Relaxed structures: Pnma Tl2BeF4(100) on R-3m GeSb2Te4(0001)

2 cells of Tl2BeF4(100) on 7 of GeSb2Te4(0001), with [01-1] along [41-50]; the film is strained by −1.7% and −4.2% in the plane and +3.4% along its normal. The learned potential PET-MAD placed the film on the substrate, for up to three pairs of terminations. DFT then relaxed up to 6 Å on each side of the interface, with the rest of the substrate held and the rest of the film rigid, and the same atoms of each slab alone.

The interface (20 Be, 80 F, 14 Ge, 28 Sb, 56 Te and 40 Tl atoms), relaxed in r2SCAN+rVV10:
238
Lattice="-2.1299 11.0674 0 -8.5197 -7.3783 0 0 0 60.48" pbc="T T F"
Te -8.518 -4.918 6.614
Te -6.388 -1.229 6.614
Te -2.128 -1.229 6.614
Te -8.518 2.46 6.614
Te -4.258 2.46 6.614
Te -6.388 6.149 6.614
Te -2.128 6.149 6.614
Sb -8.514 -2.457 8.313
Sb -4.254 -2.457 8.313
Sb -6.384 1.232 8.313
Sb -2.124 1.232 8.313
Sb -8.514 4.921 8.313
Sb -4.254 4.921 8.313
Sb -2.124 8.61 8.313
Te -8.518 -7.376 10.323
Te -6.388 -3.687 10.323
Te -8.518 0.002 10.323
Te -4.258 0.002 10.323
Te -6.388 3.691 10.323
Te -2.129 3.692 10.323
Te -4.259 7.381 10.323
Ge -8.52 -4.919 11.98
Ge -6.39 -1.23 11.98
Ge -2.13 -1.23 11.98
Ge -8.52 2.459 11.98
Ge -4.26 2.459 11.98
Ge -6.39 6.148 11.98
Ge -2.13 6.149 11.98
Te -8.52 -2.459 13.669
Te -4.26 -2.459 13.669
Te -6.39 1.23 13.669
Te -2.13 1.23 13.669
Te -8.52 4.919 13.669
Te -4.26 4.919 13.669
Te -2.13 8.608 13.669
Sb -6.39 -3.689 15.677
Sb -8.52 0 15.677
Sb -4.26 0 15.677
Sb 0 0 15.677
Sb -6.39 3.689 15.677
Sb -2.13 3.689 15.677
Sb -4.26 7.378 15.677
Te -8.52 -4.919 17.377
Te -6.39 -1.23 17.377
Te -2.13 -1.23 17.377
Te -8.52 2.459 17.377
Te -4.26 2.459 17.377
Te -6.39 6.148 17.377
Te -2.13 6.149 17.377
Te -8.52 -2.459 20.333
Te -4.26 -2.459 20.333
Te -6.39 1.23 20.333
Te -2.13 1.23 20.333
Te -8.52 4.919 20.333
Te -4.26 4.919 20.333
Te -2.13 8.608 20.333
Sb -6.39 -3.689 22.033
Sb -8.52 0 22.033
Sb -4.26 0 22.033
Sb 0 0 22.033
Sb -6.39 3.689 22.033
Sb -2.13 3.689 22.033
Sb -4.26 7.378 22.033
Te -8.52 -4.919 24.041
Te -6.39 -1.23 24.041
Te -2.13 -1.23 24.041
Te -8.52 2.459 24.041
Te -4.26 2.459 24.041
Te -6.39 6.148 24.041
Te -2.13 6.149 24.041
Ge -8.52 -2.459 25.73
Ge -4.26 -2.459 25.73
Ge -6.39 1.23 25.73
Ge -2.13 1.23 25.73
Ge -8.52 4.919 25.73
Ge -4.26 4.919 25.73
Ge -2.13 8.608 25.73
Te -6.397 -3.696 27.424
Te -8.529 -0.002 27.414
Te -4.264 -0.023 27.404
Te -0.003 0.003 27.419
Te -6.385 3.684 27.404
Te -2.131 3.689 27.423
Te -4.254 7.377 27.411
Sb -6.383 -1.242 29.428
Sb -2.146 -1.237 29.438
Sb -4.248 2.439 29.418
Sb -8.517 2.496 29.415
Sb -2.127 6.145 29.439
Sb -6.403 6.156 29.418
Sb -8.533 -4.905 29.464
Te -4.271 -2.466 31.134
Te -6.383 1.229 31.121
Te -4.274 4.857 31.105
Te -8.513 4.95 31.13
Te -2.12 8.635 31.121
Te -8.52 -2.447 31.157
Te -2.143 1.221 31.157
Tl -3.87 6.967 33.93
Tl -8.393 2.648 34.012
F -7.726 -5.79 34.237
F -3.706 -2.346 34.326
Tl -1.376 3.298 34.54
Tl -5.122 0.07 34.644
F -1.624 7.826 34.846
F -6.057 3.055 34.997
F -4.033 4.651 35.065
F -7.674 0.391 35.243
F -3.707 2.151 35.27
F -9.029 -1.792 35.448
Be -4.664 3.344 35.614
Be -9.019 -0.274 35.67
Be -7.774 -5.926 35.751
Be -3.643 -2.33 35.855
F -0.719 1.254 36.234
F -9.039 3.898 36.189
F -4.687 7.69 36.296
F -3.228 -0.924 36.356
F -7.202 -4.699 36.511
F -4.973 -2.718 36.521
Tl -6.761 5.674 36.639
Tl -2.644 9.557 36.76
F -9.24 0.017 37.186
F -4.783 3.448 37.165
Tl -7.355 -2.306 37.628
Tl -7.351 2.102 37.611
Tl -3.06 5.81 37.59
Tl -2.972 1.374 37.808
F -5.606 0.091 38.157
F -1.346 3.764 38.164
Tl -7.9 -5.809 39.052
Tl -3.721 -2.166 39.085
F -9.637 2.367 39.209
F -7.297 4.403 39.196
F -5.379 6.031 39.187
F -3.027 8.084 39.21
F -5.616 -4.214 39.336
F -1.361 -0.524 39.351
Be -5.7 0.189 39.692
Be -1.438 3.88 39.699
Be -6.77 5.73 39.8
Be -2.51 9.419 39.8
F -6.623 1.35 40.15
F -2.363 5.039 40.15
F -8.568 -3.227 40.29
F -6.274 -1.108 40.285
F -4.309 0.462 40.29
F -2.014 2.581 40.285
Tl -8.971 -0.334 40.446
Tl -4.711 3.355 40.446
F -6.68 5.624 41.345
F -2.42 9.313 41.345
Tl -8.26 3.124 41.58
Tl -4 6.813 41.58
Tl -6.328 -3.355 41.833
Tl -2.068 0.334 41.833
F -7.909 -5.851 42.068
F -3.649 -2.162 42.068
Tl -5.619 0.104 42.962
Tl -1.359 3.793 42.962
F -8.315 0.878 43.125
F -6.021 2.995 43.125
F -4.055 4.568 43.125
F -1.761 6.684 43.125
F -7.965 -1.577 43.263
F -3.705 2.112 43.263
Be -7.821 -5.958 43.614
Be -3.561 -2.268 43.614
Be -8.885 -0.423 43.727
Be -4.625 3.266 43.727
F -9.031 3.956 44.079
F -4.771 7.645 44.079
F -7.249 -4.657 44.217
F -4.956 -2.538 44.217
F -2.989 -0.968 44.217
F -0.696 1.151 44.217
Tl -6.682 5.637 44.377
Tl -2.422 9.326 44.377
F -8.977 -0.314 45.272
F -4.717 3.375 45.272
Tl -7.394 2.18 45.507
Tl -3.134 5.87 45.507
Tl -7.198 -2.408 45.758
Tl -2.938 1.281 45.758
F -5.614 0.089 45.995
F -1.354 3.778 45.995
Tl -7.907 -5.868 46.895
Tl -3.647 -2.179 46.895
F -9.635 2.306 47.049
F -5.375 5.995 47.049
F -7.343 4.429 47.053
F -3.083 8.118 47.053
F -5.558 -4.183 47.188
F -1.298 -0.494 47.188
Be -5.704 0.195 47.541
Be -1.444 3.884 47.541
Be -6.77 5.73 47.655
Be -2.51 9.419 47.655
F -6.672 1.318 47.995
F -2.413 5.007 47.995
F -8.572 -3.182 48.148
F -6.227 -1.134 48.144
F -4.312 0.507 48.148
F -1.967 2.555 48.144
Tl -8.991 -0.304 48.212
Tl -4.731 3.385 48.212
F -6.674 5.611 49.196
F -2.414 9.3 49.196
Tl -8.311 3.199 49.563
Tl -4.051 6.888 49.563
Tl -6.323 -3.396 49.776
Tl -2.063 0.293 49.776
F -8.022 -5.748 50.199
F -3.763 -2.059 50.199
Tl -5.691 0.165 50.678
Tl -1.431 3.854 50.678
F -8.301 0.777 50.781
F -5.931 2.839 50.802
F -4.042 4.466 50.781
F -1.671 6.528 50.802
F -7.855 -1.65 51.371
F -3.595 2.039 51.371
Be -8.872 -0.464 51.526
Be -4.612 3.225 51.526
Be -7.894 -5.891 51.751
Be -3.634 -2.202 51.751
F -9.074 4.002 52.074
F -4.814 7.691 52.074
F -7.322 -4.553 52.32
F -5.06 -2.464 52.332
F -3.062 -0.864 52.32
F -0.8 1.225 52.332
Tl -6.534 5.457 52.264
Tl -2.274 9.146 52.264
F -9.098 -0.189 53.004
F -4.838 3.501 53.004
Tl -7.186 -2.442 53.671
Tl -2.926 1.247 53.671

The strained slab of Pnma Tl2BeF4(100) alone (20 Be, 80 F and 40 Tl atoms), relaxed in r2SCAN+rVV10:
140
Lattice="-2.1299 11.0674 0 -8.5197 -7.3783 0 0 0 33.6" pbc="T T F"
Tl -8.231 3.078 6.852
Tl -3.974 6.77 6.854
F -8.035 -5.739 7.488
F -3.774 -2.056 7.487
F -8.411 0.958 8.167
F -6.107 2.988 8.166
F -4.158 4.647 8.167
F -1.847 6.684 8.166
Tl -5.468 -0.104 8.273
Tl -1.21 3.587 8.265
F -7.975 -1.54 8.435
F -3.715 2.149 8.435
Be -8.952 -0.385 8.743
Be -4.693 3.302 8.743
Be -7.806 -6.015 8.956
Be -3.547 -2.328 8.957
F -8.916 3.87 9.126
F -4.656 7.559 9.131
F -7.237 -4.775 9.702
F -4.862 -2.713 9.69
F -2.978 -1.084 9.699
F -0.601 0.977 9.691
Tl -6.746 5.673 9.799
Tl -2.486 9.363 9.799
F -9.085 -0.23 10.298
F -4.826 3.457 10.298
Tl -7.387 2.117 10.705
Tl -3.126 5.805 10.704
Tl -7.238 -2.364 10.919
Tl -2.978 1.325 10.919
F -5.607 0.058 11.283
F -1.347 3.747 11.283
Tl -7.925 -5.86 12.248
Tl -3.665 -2.172 12.247
F -9.637 2.325 12.325
F -7.282 4.374 12.327
F -5.377 6.013 12.325
F -3.021 8.063 12.327
F -5.61 -4.24 12.476
F -1.35 -0.551 12.476
Be -5.7 0.171 12.829
Be -1.44 3.86 12.829
Be -6.769 5.707 12.935
Be -2.509 9.396 12.935
F -6.622 1.327 13.285
F -2.362 5.016 13.285
F -8.568 -3.249 13.425
F -6.273 -1.13 13.42
F -4.308 0.44 13.425
F -2.013 2.559 13.42
Tl -8.97 -0.356 13.581
Tl -4.71 3.333 13.581
F -6.679 5.601 14.48
F -2.419 9.29 14.48
Tl -8.259 3.102 14.715
Tl -3.999 6.791 14.715
Tl -6.327 -3.378 14.968
Tl -2.067 0.311 14.968
F -7.908 -5.874 15.203
F -3.648 -2.185 15.203
Tl -5.618 0.081 16.097
Tl -1.358 3.77 16.097
F -8.314 0.856 16.259
F -6.02 2.972 16.259
F -4.054 4.545 16.259
F -1.76 6.661 16.259
F -7.964 -1.6 16.398
F -3.705 2.089 16.398
Be -7.82 -5.98 16.749
Be -3.56 -2.291 16.749
Be -8.884 -0.446 16.862
Be -4.625 3.243 16.862
F -9.03 3.933 17.214
F -4.77 7.622 17.214
F -7.248 -4.68 17.352
F -4.955 -2.561 17.352
F -2.988 -0.991 17.352
F -0.695 1.128 17.352
Tl -6.681 5.614 17.512
Tl -2.421 9.303 17.512
F -8.976 -0.337 18.407
F -4.716 3.352 18.407
Tl -7.393 2.158 18.641
Tl -3.133 5.847 18.641
Tl -7.197 -2.431 18.893
Tl -2.938 1.258 18.893
F -5.613 0.066 19.13
F -1.353 3.755 19.13
Tl -7.906 -5.891 20.03
Tl -3.646 -2.201 20.03
F -9.634 2.283 20.184
F -7.342 4.406 20.188
F -5.375 5.972 20.184
F -3.082 8.096 20.188
F -5.557 -4.206 20.323
F -1.297 -0.517 20.323
Be -5.703 0.172 20.675
Be -1.443 3.861 20.675
Be -6.769 5.707 20.79
Be -2.509 9.396 20.79
F -6.671 1.295 21.129
F -2.412 4.984 21.129
F -8.571 -3.205 21.283
F -6.226 -1.157 21.279
Tl -8.99 -0.327 21.347
F -4.312 0.484 21.283
F -1.966 2.532 21.279
Tl -4.731 3.362 21.347
F -6.673 5.588 22.331
F -2.413 9.277 22.331
Tl -8.31 3.176 22.698
Tl -4.05 6.865 22.698
Tl -6.322 -3.418 22.91
Tl -2.062 0.271 22.91
F -8.021 -5.771 23.334
F -3.762 -2.082 23.334
Tl -5.69 0.142 23.813
Tl -1.43 3.831 23.813
F -8.3 0.754 23.916
F -5.93 2.816 23.936
F -4.041 4.443 23.916
F -1.67 6.506 23.936
F -7.854 -1.673 24.506
F -3.594 2.016 24.506
Be -8.871 -0.486 24.661
Be -4.612 3.203 24.661
Be -7.893 -5.914 24.886
Be -3.633 -2.225 24.886
F -9.073 3.979 25.209
F -4.814 7.669 25.209
Tl -6.533 5.434 25.399
Tl -2.273 9.123 25.399
F -7.321 -4.576 25.455
F -5.059 -2.487 25.466
F -3.061 -0.887 25.455
F -0.799 1.203 25.466
F -9.097 -0.211 26.139
F -4.838 3.478 26.139
Tl -7.185 -2.465 26.806
Tl -2.925 1.225 26.806
